Relaxed structures from a DFT study of the coincidence interface of B20 CoSi(001) with N-terminated TiN(111)

They can include metastable forms and reference structures, such as a clean host or a free molecule. Learned potentials proposed many of the starting structures, and made any amorphous part.

A slab (Co47N60Si47Ti45), relaxed in r2SCAN with the first 30 atoms held:
199
Lattice="8.7644 0 0 -4.3822 13.1466 0 0 0 29.0914" pbc="T T F"
Ti 1.461 0.876 21.87
Ti 4.382 0.876 21.87
Ti 7.304 0.876 21.87
Ti 0 3.506 21.87
Ti 2.921 3.506 21.87
Ti 5.843 3.506 21.87
Ti -1.461 6.135 21.87
Ti 1.461 6.135 21.87
Ti 4.382 6.135 21.87
Ti -2.921 8.764 21.87
Ti 0 8.764 21.87
Ti 2.921 8.764 21.87
Ti -1.461 11.394 21.87
Ti 1.461 11.394 21.87
Ti 4.382 11.394 21.87
N 0 0 23.091
N 2.921 0 23.091
N 5.843 0 23.091
N 1.461 2.629 23.091
N 4.382 2.629 23.091
N 7.304 2.629 23.091
N 0 5.259 23.091
N 2.921 5.259 23.091
N 5.843 5.259 23.091
N -1.461 7.888 23.091
N 1.461 7.888 23.091
N 4.382 7.888 23.091
N -2.921 10.517 23.091
N 0 10.517 23.091
N 2.921 10.517 23.091
Si 3.089 1.142 6.814
Si 7.471 1.144 6.792
Co -0.482 3.318 6.845
Si -1.294 5.515 6.778
Si 3.088 5.504 6.802
Co -0.487 7.699 6.819
Co 3.894 7.695 6.83
Si -1.292 9.909 6.778
Si 3.091 9.91 6.766
Co -0.486 12.095 6.84
Co 3.898 12.099 6.834
Co 3.895 3.314 6.867
Si 1.705 3.258 7.425
Si 6.084 3.254 7.404
Si 1.697 7.631 7.39
Si 6.083 7.634 7.395
Si -2.676 12.033 7.406
Si 1.699 12.032 7.398
Co 0.864 1.11 7.648
Co 5.239 1.115 7.645
Co 0.861 5.476 7.633
Co 5.243 5.478 7.629
Co 0.861 9.873 7.61
Co 5.243 9.874 7.611
Co 2.994 0.203 8.937
Co 7.359 0.202 8.916
Si -0.511 2.42 8.926
Co -1.398 4.579 8.905
Co 2.995 4.575 8.946
Si -0.506 6.807 8.9
Si 3.867 6.786 8.915
Co -1.381 8.965 8.894
Co 2.985 8.958 8.881
Si -0.506 11.196 8.92
Si 3.879 11.196 8.902
Si 3.867 2.421 8.966
Si 0.878 4.586 9.745
Si 0.865 8.993 9.722
Si 5.259 8.98 9.702
Si 0.877 0.223 9.75
Si 5.227 0.239 9.767
Co 1.759 2.349 9.843
Co 6.1 2.366 9.814
Si 5.226 4.602 9.763
Co 1.749 6.72 9.784
Co 6.115 6.741 9.787
Co -2.623 11.136 9.794
Co 1.722 11.142 9.783
Co -0.433 3.268 11.046
Co -0.425 7.675 11.027
Co 3.961 7.655 11.018
Si 3.073 9.828 11.023
Co 3.963 12.043 11.034
Si 7.442 1.061 11.086
Co 3.906 3.297 11.118
Si -1.312 5.434 11.062
Si -1.315 9.828 11.136
Co -0.467 12.085 11.063
Si 3.027 1.033 11.286
Si 3.072 5.449 11.292
Si 1.75 7.553 11.913
Co 5.206 9.809 11.916
Co 0.821 1.024 12.017
Si 1.725 3.241 11.996
Si 6.02 3.207 11.965
Co 0.846 5.457 12.022
Co 5.2 5.5 12.012
Si 6.023 7.572 11.985
Co 0.752 9.889 12.035
Si 1.62 11.936 11.961
Si -2.626 11.985 12.004
Co 5.076 1.133 12.204
Co 3.028 8.972 13.003
Co 7.348 0.129 13.066
Co -1.383 4.567 13.08
Si -0.471 6.809 13.177
Co -1.325 8.871 13.192
Si -0.552 2.42 13.294
Si 3.841 11.152 13.264
Co 3.012 4.538 13.537
Co 3.05 0.013 13.802
Si 3.846 2.415 13.907
Si -0.492 10.931 13.969
Co 1.556 2.314 14.086
Si 0.669 4.5 14.135
Si 5.3 4.63 14.073
Si 1.093 8.583 14.08
Si 5.016 8.716 14.067
Co -2.818 10.878 14.058
Si 0.628 0.022 14.159
Si 5.42 0.035 14.185
Co 6.196 2.409 14.224
Co 6.39 6.796 14.298
Co 1.861 10.771 14.257
N 4.464 2.581 15.64
N 2.951 5.217 15.623
N 5.832 5.305 15.626
N 4.412 7.981 15.605
N 0.095 5.163 15.674
N -1.504 7.809 15.739
N 1.397 7.913 15.675
N 0.021 10.601 15.685
N 0.028 0.019 15.808
N 7.282 2.606 15.791
N 2.907 10.555 15.814
N -1.426 13.119 15.773
N 1.477 2.633 15.887
N -2.925 10.481 15.857
N 1.397 13.142 15.874
Ti 2.946 6.944 16.554
Ti 2.934 1.677 16.709
Ti -1.474 9.524 16.724
Ti 0.011 1.764 16.801
Ti 5.86 1.752 16.841
Ti -1.436 4.317 16.771
Ti 4.356 4.384 16.802
Ti -0.007 6.948 16.753
Ti 5.84 6.982 16.834
Ti 4.351 9.649 16.829
Ti 1.458 9.653 16.787
Ti -2.881 12.194 16.758
Ti 2.93 12.243 16.807
Ti 1.527 4.362 16.854
Ti -0.034 12.257 16.935
N -1.462 6.104 18.043
N 1.48 6.139 18.024
N 4.355 6.138 18.024
N -0.012 8.738 18.049
N 1.474 0.86 18.107
N 4.37 0.877 18.124
N 7.306 0.869 18.109
N 0.002 3.499 18.083
N 2.955 3.495 18.085
N 5.841 3.509 18.065
N 5.844 8.747 18.075
N 2.906 8.757 18.057
N -1.471 11.368 18.11
N 1.456 11.384 18.108
N 4.377 11.397 18.098
Ti 0.006 0.002 19.312
Ti 2.912 0.013 19.334
Ti 4.383 2.631 19.294
Ti 7.3 2.637 19.318
Ti 1.47 2.653 19.315
Ti 5.841 5.24 19.284
Ti -0.011 5.252 19.287
Ti 2.93 5.274 19.287
Ti -1.459 7.865 19.301
Ti 1.464 7.855 19.265
Ti 4.368 7.871 19.282
Ti -2.919 10.503 19.307
Ti -0.009 10.485 19.312
Ti 2.906 10.508 19.33
Ti 1.459 13.129 19.347
N 0.006 1.747 20.489
N 2.92 1.745 20.493
N 5.848 1.743 20.493
N -1.459 4.377 20.481
N 1.463 4.375 20.482
N 4.382 4.378 20.478
N 0.002 6.997 20.473
N 2.919 7 20.473
N 5.837 6.998 20.468
N -1.463 9.617 20.488
N 1.459 9.621 20.478
N 4.376 9.618 20.481
N -2.924 12.256 20.492
N -0.004 12.257 20.495
N 2.926 12.259 20.491

A slab (Co47N60Si47Ti45), relaxed in r2SCAN with the first 30 atoms held:
199
Lattice="8.7644 0 0 -4.3822 13.1466 0 0 0 29.0914" pbc="T T F"
Ti 1.461 0.876 21.87
Ti 4.382 0.876 21.87
Ti 7.304 0.876 21.87
Ti 0 3.506 21.87
Ti 2.921 3.506 21.87
Ti 5.843 3.506 21.87
Ti -1.461 6.135 21.87
Ti 1.461 6.135 21.87
Ti 4.382 6.135 21.87
Ti -2.921 8.764 21.87
Ti 0 8.764 21.87
Ti 2.921 8.764 21.87
Ti -1.461 11.394 21.87
Ti 1.461 11.394 21.87
Ti 4.382 11.394 21.87
N 0 0 23.091
N 2.921 0 23.091
N 5.843 0 23.091
N 1.461 2.629 23.091
N 4.382 2.629 23.091
N 7.304 2.629 23.091
N 0 5.259 23.091
N 2.921 5.259 23.091
N 5.843 5.259 23.091
N -1.461 7.888 23.091
N 1.461 7.888 23.091
N 4.382 7.888 23.091
N -2.921 10.517 23.091
N 0 10.517 23.091
N 2.921 10.517 23.091
Si 3.123 1.013 6.809
Si 7.505 1.022 6.781
Co -0.447 3.196 6.824
Co 3.93 3.19 6.845
Si -1.257 5.402 6.754
Si 3.127 5.393 6.775
Co -0.449 7.589 6.807
Co 3.932 7.588 6.817
Si -1.257 9.793 6.785
Si 3.126 9.797 6.76
Co -0.452 11.972 6.849
Co 3.933 11.981 6.83
Si 1.74 3.136 7.401
Si 6.119 3.132 7.384
Si 1.734 7.522 7.376
Si 6.122 7.527 7.378
Si -2.642 11.913 7.41
Si 1.734 11.913 7.395
Co 0.898 0.988 7.642
Co 5.273 0.99 7.641
Co 0.899 5.361 7.601
Co 5.278 5.364 7.6
Co 0.895 9.762 7.614
Co 5.279 9.761 7.614
Co 3.028 0.078 8.941
Co 7.389 0.085 8.911
Si -0.478 2.303 8.909
Si 3.899 2.297 8.944
Co -1.359 4.464 8.876
Co 3.031 4.457 8.911
Si -0.463 6.691 8.88
Si 3.909 6.674 8.899
Co -1.345 8.847 8.899
Co 3.019 8.844 8.876
Si -0.478 11.069 8.94
Si 3.914 11.086 8.897
Si 0.911 0.106 9.749
Si 0.912 4.471 9.703
Si 5.267 4.475 9.717
Si 0.899 8.88 9.734
Si 5.3 8.864 9.706
Si 5.257 0.113 9.774
Co 1.793 2.227 9.823
Co 6.136 2.242 9.793
Co 1.789 6.616 9.757
Co 6.154 6.637 9.757
Co -2.59 11.012 9.812
Co 1.75 11.023 9.789
Co -0.393 3.161 11.028
Si -1.29 5.324 11.039
Co 4.009 7.541 11.015
Co -0.42 7.568 11.007
Si 3.145 9.731 10.984
Co 3.994 11.938 11.032
Si 7.469 0.951 11.082
Co 3.934 3.174 11.077
Co -0.441 11.955 11.087
Si 3.111 5.334 11.233
Si -1.325 9.681 11.223
Si 3.062 0.917 11.283
Si 6.046 3.11 11.938
Co 0.895 5.333 11.944
Co 5.238 5.373 11.908
Si 1.79 7.445 11.899
Co 5.264 9.692 11.933
Co 0.856 0.918 12.021
Si 1.772 3.132 11.969
Si 6.084 7.452 11.993
Si 1.64 11.782 11.982
Si -2.6 11.877 12.014
Co 5.111 1.039 12.194
Co 0.687 9.748 12.168
Co -1.325 4.45 13.05
Co 3.05 8.909 12.955
Co 7.364 0.019 13.06
Si -0.333 6.738 13.101
Si -0.519 2.312 13.273
Si 3.868 11.058 13.262
Co 3.071 4.478 13.487
Co -1.573 8.54 13.708
Co -1.319 13.099 13.788
Si 3.894 2.376 13.904
Si -0.495 10.845 13.946
Si 5.393 4.628 14.02
Co 1.599 2.246 14.073
Si 0.729 4.406 14.075
Si 1.248 8.477 14.099
Si 4.914 8.682 14.114
Co -2.812 10.833 14.089
Co 6.229 2.342 14.213
Co 1.874 10.713 14.246
Si -3.742 13.089 14.162
Si 1.05 13.108 14.18
Co -1.429 6.168 14.882
N 4.463 2.556 15.644
N 0.076 5.15 15.598
N 2.934 5.202 15.645
N -1.459 7.898 15.61
N 5.78 5.235 15.65
N 1.42 7.897 15.715
N 4.43 7.968 15.655
N 0.047 10.596 15.672
N 0.03 0.011 15.805
N 7.276 2.599 15.788
N 2.914 10.548 15.823
N -1.428 13.11 15.763
N 1.468 2.63 15.863
N -2.94 10.507 15.893
N 1.406 13.139 15.871
Ti 2.946 6.896 16.586
Ti 2.927 1.671 16.706
Ti -1.458 9.523 16.67
Ti 0.005 1.756 16.808
Ti 1.502 4.339 16.841
Ti 7.32 4.307 16.758
Ti 4.363 4.357 16.788
Ti 0.018 6.975 16.796
Ti 5.834 6.987 16.769
Ti 1.468 9.657 16.801
Ti -2.882 12.21 16.783
Ti 2.932 12.238 16.806
Ti 5.856 1.741 16.853
Ti 4.357 9.655 16.857
Ti -0.034 12.259 16.92
N -1.463 6.114 18.035
N 1.481 6.146 18.024
N 4.368 6.14 18.01
N 1.472 0.861 18.107
N 4.367 0.873 18.122
N 7.306 0.863 18.11
N -0.009 3.493 18.08
N 2.938 3.501 18.069
N 5.838 3.499 18.073
N -2.913 8.741 18.067
N -0.009 8.744 18.054
N 2.91 8.762 18.074
N -1.463 11.369 18.114
N 1.457 11.382 18.108
N 4.376 11.398 18.11
Ti 0.003 -0.001 19.312
Ti 2.913 0.018 19.332
Ti 1.465 2.643 19.315
Ti 4.377 2.622 19.3
Ti 7.304 2.638 19.328
Ti 5.843 5.25 19.271
Ti -0.007 5.254 19.282
Ti 2.927 5.263 19.285
Ti -1.462 7.867 19.287
Ti 1.468 7.857 19.283
Ti 4.376 7.878 19.288
Ti -2.913 10.513 19.315
Ti -0.01 10.489 19.31
Ti 2.907 10.511 19.337
Ti 1.458 13.125 19.341
N 0.003 1.748 20.492
N 2.919 1.746 20.496
N 5.843 1.746 20.491
N 1.464 4.377 20.48
N 4.38 4.379 20.474
N 7.304 4.378 20.48
N 0 6.998 20.472
N 2.923 7 20.465
N 5.839 6.997 20.465
N -1.463 9.617 20.487
N 1.458 9.621 20.481
N 4.382 9.616 20.481
N -2.922 12.254 20.495
N -0.004 12.257 20.495
N 2.925 12.261 20.495

A slab (Co48N60Si48Ti45), relaxed in r2SCAN with the first 30 atoms held:
201
Lattice="8.7644 0 0 -4.3822 13.1466 0 0 0 29.0914" pbc="T T F"
Ti 0 1.753 21.87
Ti 2.921 1.753 21.87
Ti 5.843 1.753 21.87
Ti -1.461 4.382 21.87
Ti 1.461 4.382 21.87
Ti 4.382 4.382 21.87
Ti 0 7.012 21.87
Ti 2.921 7.012 21.87
Ti 5.843 7.012 21.87
Ti -1.461 9.641 21.87
Ti 1.461 9.641 21.87
Ti 4.382 9.641 21.87
Ti -2.921 12.27 21.87
Ti 0 12.27 21.87
Ti 2.921 12.27 21.87
N 0 0 23.091
N 2.921 0 23.091
N 5.843 0 23.091
N 1.461 2.629 23.091
N 4.382 2.629 23.091
N 7.304 2.629 23.091
N 0 5.259 23.091
N 2.921 5.259 23.091
N 5.843 5.259 23.091
N -1.461 7.888 23.091
N 1.461 7.888 23.091
N 4.382 7.888 23.091
N -2.921 10.517 23.091
N 0 10.517 23.091
N 2.921 10.517 23.091
Co 1.204 0.588 6.749
Si 0.394 2.792 6.674
Si 4.775 2.783 6.687
Co 1.199 4.983 6.718
Co 5.582 4.979 6.722
Si 0.394 7.195 6.686
Si 4.779 7.196 6.678
Si 0.391 11.561 6.724
Si 4.777 11.563 6.71
Co 5.581 0.585 6.764
Co 1.202 9.378 6.757
Co 5.588 9.381 6.754
Si 3.39 0.527 7.322
Si 7.77 0.528 7.305
Si -0.994 4.92 7.298
Si 3.386 4.916 7.289
Si -0.988 9.315 7.326
Si 3.39 9.314 7.313
Co 2.547 2.754 7.523
Co 6.929 2.756 7.522
Co -1.834 7.159 7.521
Co 2.547 7.158 7.512
Co -1.831 11.533 7.569
Co 2.546 11.537 7.553
Co 4.685 1.845 8.825
Co 0.296 1.853 8.8
Si 1.182 4.09 8.794
Si 5.558 4.071 8.798
Co 4.681 6.24 8.788
Co 0.308 6.251 8.805
Si 1.181 8.477 8.835
Si 5.571 8.476 8.824
Co 4.668 10.628 8.844
Si -3.207 12.841 8.839
Co 0.294 10.632 8.856
Si 1.166 12.832 8.869
Si 2.553 1.859 9.63
Si 6.925 1.868 9.642
Si -1.82 6.27 9.612
Si 2.551 6.27 9.611
Co -0.954 4.029 9.666
Co 3.431 4.008 9.666
Co -0.94 8.424 9.718
Co 3.421 8.424 9.69
Si -1.817 10.653 9.69
Si 2.53 10.661 9.674
Co 3.411 12.775 9.726
Co -0.948 12.766 9.761
Co 5.632 4.921 10.918
Co 1.246 4.953 10.941
Co 1.245 0.547 10.965
Co 5.608 0.549 10.999
Si 0.381 2.722 10.952
Si 4.751 7.093 10.957
Co 5.651 9.324 10.965
Co 1.225 9.366 10.97
Si 4.744 11.482 11.034
Si 4.732 2.662 11.054
Si 0.377 7.127 11.053
Si 0.326 11.455 11.233
Si 3.355 4.842 11.79
Si -1.002 4.901 11.834
Co -1.876 7.088 11.833
Si 3.389 0.512 11.908
Si 7.698 0.463 11.878
Co 2.524 2.725 11.882
Co 6.884 2.787 11.894
Co 2.481 7.131 11.883
Si 3.306 9.227 11.86
Si -0.937 9.25 11.963
Co -1.873 11.455 12.004
Co 2.347 11.567 12.225
Co 0.275 1.874 12.967
Co 4.673 6.149 12.963
Co 4.62 10.56 13.024
Si 5.544 4.073 13.148
Co 0.369 6.183 13.108
Si 1.219 4.084 13.168
Si 5.515 8.409 13.153
Si -3.261 12.884 13.197
Co 4.718 1.844 13.287
Co 0.195 10.487 13.768
Si 1.118 12.853 13.908
Si 6.998 1.882 14.01
Si 2.608 6.052 14.012
Co -1.196 8.134 14.04
Si 1.119 8.201 14.045
Co 3.501 8.161 14.039
Si 2.221 1.899 14.145
Si 2.628 10.339 14.126
Si -2.139 10.416 14.146
Co -1.199 12.889 14.07
Co 3.462 3.898 14.181
Co -0.795 4.091 14.174
Si 6.659 6.012 14.185
Co 3.524 12.893 14.178
N 4.371 2.71 15.643
N 7.256 2.675 15.583
N 2.908 5.261 15.606
N 1.521 2.49 15.711
N -0.066 5.183 15.73
N 5.902 5.432 15.747
N 1.476 13.05 15.693
N 2.913 0.033 15.849
N 1.425 7.869 15.787
N 4.353 7.938 15.761
N -2.857 10.514 15.756
N 0.039 10.546 15.755
N 2.868 10.545 15.829
N -4.351 13.129 15.799
N -1.471 7.894 15.864
Ti 7.317 0.86 16.746
Ti 4.397 0.991 16.67
Ti 0.022 3.491 16.695
Ti 5.812 3.591 16.749
Ti -0.025 8.841 16.741
Ti 2.921 3.536 16.771
Ti 1.389 6.103 16.773
Ti 4.4 6.216 16.788
Ti 2.939 8.761 16.772
Ti 5.838 8.768 16.809
Ti 4.406 11.428 16.753
Ti -1.409 11.468 16.764
Ti 1.454 0.856 16.883
Ti -1.432 6.176 16.913
Ti 1.431 11.411 16.891
N 5.841 1.784 18.019
N 1.451 4.366 18.043
N 4.376 4.419 18.03
N -0.016 1.757 18.068
N 2.946 1.77 18.076
N 7.307 4.369 18.063
N 0.018 7.005 18.109
N 2.901 7.013 18.067
N 5.828 7.037 18.104
N 1.448 9.644 18.117
N -1.455 9.655 18.114
N 4.378 9.652 18.089
N -2.92 12.256 18.1
N 0.001 12.292 18.105
N 2.929 12.289 18.078
Ti 2.943 0.015 19.314
Ti 5.838 0.036 19.285
Ti 8.751 0.01 19.326
Ti 1.463 2.636 19.306
Ti 4.393 2.655 19.273
Ti 7.298 2.654 19.271
Ti 0.006 5.236 19.318
Ti 2.925 5.263 19.276
Ti 5.826 5.258 19.295
Ti -1.46 7.87 19.329
Ti 1.456 7.88 19.288
Ti 4.376 7.887 19.32
Ti -2.921 10.526 19.309
Ti -0.005 10.509 19.341
Ti 2.919 10.531 19.327
N 1.461 0.895 20.483
N 4.386 0.897 20.482
N 7.302 0.892 20.474
N 0.001 3.513 20.478
N 2.919 3.517 20.468
N 5.843 3.515 20.476
N -1.457 6.14 20.491
N 1.46 6.14 20.479
N 4.376 6.143 20.482
N -2.923 8.772 20.491
N -0.002 8.78 20.494
N 2.923 8.781 20.487
N -1.46 11.409 20.489
N 1.46 11.407 20.484
N 4.382 11.406 20.485

A slab (Co49N60Si49Ti45), relaxed in r2SCAN with the first 30 atoms held:
203
Lattice="8.7644 0 0 -4.3822 13.1466 0 0 0 29.0914" pbc="T T F"
Ti 0 1.753 21.87
Ti 2.921 1.753 21.87
Ti 5.843 1.753 21.87
Ti -1.461 4.382 21.87
Ti 1.461 4.382 21.87
Ti 4.382 4.382 21.87
Ti 0 7.012 21.87
Ti 2.921 7.012 21.87
Ti 5.843 7.012 21.87
Ti -1.461 9.641 21.87
Ti 1.461 9.641 21.87
Ti 4.382 9.641 21.87
Ti -2.921 12.27 21.87
Ti 0 12.27 21.87
Ti 2.921 12.27 21.87
N 0 0 23.091
N 2.921 0 23.091
N 5.843 0 23.091
N 1.461 2.629 23.091
N 4.382 2.629 23.091
N 7.304 2.629 23.091
N 0 5.259 23.091
N 2.921 5.259 23.091
N 5.843 5.259 23.091
N -1.461 7.888 23.091
N 1.461 7.888 23.091
N 4.382 7.888 23.091
N -2.921 10.517 23.091
N 0 10.517 23.091
N 2.921 10.517 23.091
Si 0.571 2.173 6.485
Si 4.955 2.167 6.479
Co 1.378 4.36 6.539
Co 5.762 4.36 6.528
Si 0.572 6.556 6.506
Si 4.953 6.56 6.49
Co 5.765 8.737 6.546
Si 0.573 10.927 6.507
Si 4.954 10.927 6.494
Co -3.004 13.107 6.534
Co 1.38 13.106 6.54
Co 1.382 8.736 6.556
Si -0.815 4.297 7.115
Si 3.566 4.294 7.101
Si -0.811 8.674 7.119
Si 3.569 8.675 7.113
Si -0.816 13.045 7.105
Si 3.565 13.047 7.108
Co 2.723 2.134 7.318
Co 7.107 2.134 7.323
Co -1.656 6.527 7.335
Co 2.725 6.527 7.338
Co -1.655 10.893 7.343
Co 2.726 10.901 7.344
Co 0.481 1.218 8.6
Co 4.87 1.219 8.6
Si 1.367 3.462 8.619
Si 5.741 3.458 8.602
Co 0.484 5.622 8.634
Co 4.849 5.618 8.609
Si 1.353 7.836 8.645
Si 5.742 7.839 8.631
Co 0.476 9.991 8.635
Co 4.856 9.991 8.626
Si -3.031 12.208 8.619
Si 1.357 12.207 8.639
Si 2.738 1.235 9.412
Si 7.11 1.244 9.431
Si -1.646 5.656 9.439
Co -0.762 3.412 9.479
Co 3.605 3.402 9.481
Si 2.725 5.648 9.46
Co -0.769 7.78 9.529
Co 3.598 7.79 9.503
Si -1.646 10.006 9.459
Si 2.724 10.028 9.463
Co -0.767 12.132 9.5
Co 3.594 12.163 9.525
Co 5.793 4.336 10.721
Co -2.941 13.05 10.749
Si 0.53 2.047 10.786
Si 4.936 2.072 10.783
Co 1.402 4.328 10.781
Si 4.913 6.48 10.807
Co 1.42 8.711 10.766
Co 5.816 8.69 10.773
Si 4.928 10.85 10.811
Co 1.403 13.049 10.791
Si 0.55 6.502 10.917
Si 0.528 10.803 10.921
Co 7.073 2.094 11.611
Si -0.839 4.285 11.623
Co 2.689 2.069 11.652
Si 3.513 4.219 11.653
Co -1.708 6.507 11.716
Si 3.492 8.615 11.675
Co -1.676 10.829 11.732
Si -0.852 12.951 11.653
Si 3.498 13.044 11.732
Co 2.651 6.524 11.76
Si -0.798 8.617 11.752
Co 2.655 10.915 11.801
Co 4.839 5.553 12.829
Co 4.823 9.97 12.835
Co 0.621 1.088 12.863
Co 4.84 1.152 12.867
Si 1.316 3.387 12.913
Si 5.743 3.463 12.899
Co 0.434 5.627 13.022
Si 5.692 7.842 13.014
Si -2.983 12.131 13.027
Co 0.478 9.904 13.123
Si 1.335 12.226 13.086
Co -0.851 3.485 13.746
Co 3.597 3.132 13.848
Si 2.748 0.988 13.941
Si 2.913 5.606 13.942
Si 1.276 7.783 13.926
Co 3.67 7.763 13.912
Si 2.751 9.9 13.893
Co -1.073 7.735 13.977
Si 6.803 5.493 14.087
Si -2.018 9.956 14.073
Co -0.808 11.938 14.109
Co 3.756 12.128 14.072
Si 0.044 1.617 14.837
Si 5.724 1.603 14.82
Co 1.374 4.265 14.919
N 7.257 2.415 15.451
N 2.924 10.645 15.509
N 2.945 0.095 15.569
N -0.003 10.647 15.633
N 8.704 0.056 15.684
N 4.484 2.61 15.679
N 2.887 5.26 15.746
N 5.96 5.28 15.717
N 1.432 7.822 15.734
N 4.384 7.871 15.722
N -2.838 10.413 15.653
N 5.827 0.167 15.823
N 1.276 2.526 15.798
N -1.444 7.922 15.795
N 0.01 5.235 15.877
Ti 2.952 3.454 16.725
Ti 4.423 6.186 16.676
Ti 2.961 8.777 16.685
Ti 0.009 8.909 16.654
Ti -1.453 11.45 16.725
Ti 4.435 11.387 16.678
Ti 1.434 11.503 16.702
Ti -1.381 6.214 16.776
Ti 1.455 6.18 16.848
Ti -2.91 8.762 16.801
Ti 1.493 0.818 16.929
Ti -0.003 3.585 16.934
Ti 5.851 3.596 16.869
Ti 7.297 0.825 17.014
Ti 4.332 0.862 16.964
N 4.383 4.389 18.03
N -1.442 9.659 18.043
N 1.467 9.671 17.997
N 4.373 9.661 18.005
N -2.929 12.251 18.045
N -0.007 1.752 18.146
N 2.906 1.786 18.099
N 5.841 1.792 18.13
N -1.465 4.391 18.129
N 1.465 4.365 18.094
N 0.014 7.036 18.112
N 2.932 7.046 18.056
N 5.835 7.008 18.059
N -0.005 12.272 18.066
N 2.927 12.251 18.056
Ti 2.919 10.562 19.237
Ti 5.827 0.013 19.323
Ti 1.465 2.6 19.322
Ti 4.381 2.627 19.314
Ti 2.938 5.245 19.283
Ti 5.846 5.268 19.289
Ti -1.449 7.917 19.316
Ti 1.461 7.917 19.293
Ti 4.369 7.904 19.299
Ti -2.926 10.545 19.27
Ti 0.002 10.567 19.256
Ti -1.466 13.138 19.31
Ti 4.386 13.133 19.329
Ti 7.293 2.612 19.354
Ti -0.016 5.249 19.356
N 1.461 0.878 20.511
N 4.377 0.881 20.504
N 7.304 0.876 20.51
N 0 3.528 20.502
N 2.923 3.532 20.491
N 5.836 3.523 20.489
N -1.461 6.165 20.486
N 1.47 6.16 20.468
N 4.377 6.162 20.468
N -2.92 8.778 20.465
N 0.004 8.783 20.462
N 2.923 8.782 20.455
N -1.463 11.393 20.48
N 1.461 11.396 20.474
N 4.383 11.39 20.479
